Relaxed structures: Fm-3m LiCl(100) on Pca21 HfO2(100)

2 cells of LiCl(100) on 1 of HfO2(100), with [010] along [010]; the film is strained by −0.9% and −1.3% in the plane and +1.0% along its normal. The learned potential PET-MAD placed the film on the substrate, for up to three pairs of terminations. DFT then relaxed up to 6 Å on each side of the interface, with the rest of the substrate held and the rest of the film rigid, and the same atoms of each slab alone.

The interface (16 Cl, 14 Hf, 16 Li and 28 O atoms), relaxed in r2SCAN+rVV10:
74
Lattice="5.0147 0 0 0 5.0371 0 0 0 51.2" pbc="T T F"
O 0.015 3.817 6.801
O 2.463 1.127 6.987
Hf 1.203 2.534 7.735
Hf 3.792 4.989 7.917
O 2.72 3.434 8.603
O 0.083 1.286 8.852
O 0.11 3.794 9.391
O 2.738 0.844 9.729
Hf 3.818 2.518 10.325
Hf 1.179 5.009 10.651
O 2.18 3.27 11.222
O 4.831 1.26 11.643
O 4.823 3.772 11.949
O 2.146 0.694 12.437
Hf 1.165 2.522 12.955
Hf 3.849 0.003 13.296
O 2.869 3.213 13.815
O 0.203 1.261 14.352
O 0.203 3.779 14.511
O 2.869 0.694 15.048
Hf 3.849 2.522 15.567
Hf 1.165 0.003 15.908
O 2.146 3.213 16.426
O 4.812 1.261 16.963
O 4.812 3.779 17.122
O 2.146 0.694 17.66
Hf 1.165 2.522 18.178
Hf 3.849 0.003 18.519
O 2.869 3.213 19.037
O 0.197 1.253 19.525
O 0.182 3.781 19.829
O 2.845 0.74 20.255
Hf 3.833 2.496 20.822
Hf 1.195 0.008 21.149
O 2.235 3.326 21.719
O 4.917 1.293 22.079
O 4.897 3.83 22.619
O 2.313 0.889 22.867
Hf 1.22 2.476 23.502
Hf 3.809 0.018 23.806
O 2.539 3.614 24.465
O 0.02 1.331 24.635
Cl 2.563 1.13 26.424
Li 2.5 3.624 26.385
Cl 5.011 3.805 26.357
Li 0.071 1.286 26.508
Cl 0.036 1.218 28.999
Li 2.547 1.174 28.982
Li 0.015 3.744 28.994
Cl 2.526 3.7 28.977
Li 0.027 1.199 31.547
Cl 2.534 1.199 31.547
Cl 0.027 3.718 31.547
Li 2.534 3.718 31.547
Cl 0.027 1.199 34.113
Li 2.534 1.199 34.113
Li 0.027 3.718 34.113
Cl 2.534 3.718 34.113
Li 0.027 1.199 36.679
Cl 2.534 1.199 36.679
Cl 0.027 3.718 36.679
Li 2.534 3.718 36.679
Cl 0.027 1.199 39.245
Li 2.534 1.199 39.245
Li 0.027 3.718 39.245
Cl 2.534 3.718 39.245
Li 0.035 1.204 41.849
Cl 2.534 1.198 41.782
Cl 0.027 3.716 41.782
Li 2.542 3.723 41.849
Li 2.537 1.202 44.225
Li 0.03 3.721 44.225
Cl 0.03 1.198 44.404
Cl 2.537 3.717 44.404

The strained slab of Fm-3m LiCl(100) alone (16 Cl and 16 Li atoms), relaxed in r2SCAN+rVV10:
32
Lattice="5.0147 0 0 0 5.0371 0 0 0 32" pbc="T T F"
Cl 2.53 1.194 6.991
Cl 0.023 3.708 6.992
Li 0.024 1.195 7.182
Li 2.529 3.716 7.181
Li 2.529 1.194 9.535
Li 0.015 3.715 9.525
Cl 0.027 1.192 9.613
Cl 2.533 3.711 9.613
Li 0.026 1.194 12.152
Cl 2.533 1.194 12.152
Cl 0.026 3.713 12.152
Li 2.533 3.713 12.152
Cl 0.026 1.194 14.718
Li 2.533 1.194 14.718
Li 0.026 3.713 14.718
Cl 2.533 3.713 14.718
Li 0.026 1.194 17.284
Cl 2.533 1.194 17.284
Cl 0.026 3.713 17.284
Li 2.533 3.713 17.284
Cl 0.026 1.194 19.85
Li 2.533 1.194 19.85
Li 0.026 3.713 19.85
Cl 2.533 3.713 19.85
Cl 2.533 1.193 22.388
Cl 0.026 3.711 22.388
Li 0.034 1.199 22.455
Li 2.541 3.718 22.455
Li 2.535 1.197 24.831
Li 0.028 3.716 24.831
Cl 0.028 1.193 25.009
Cl 2.535 3.712 25.009
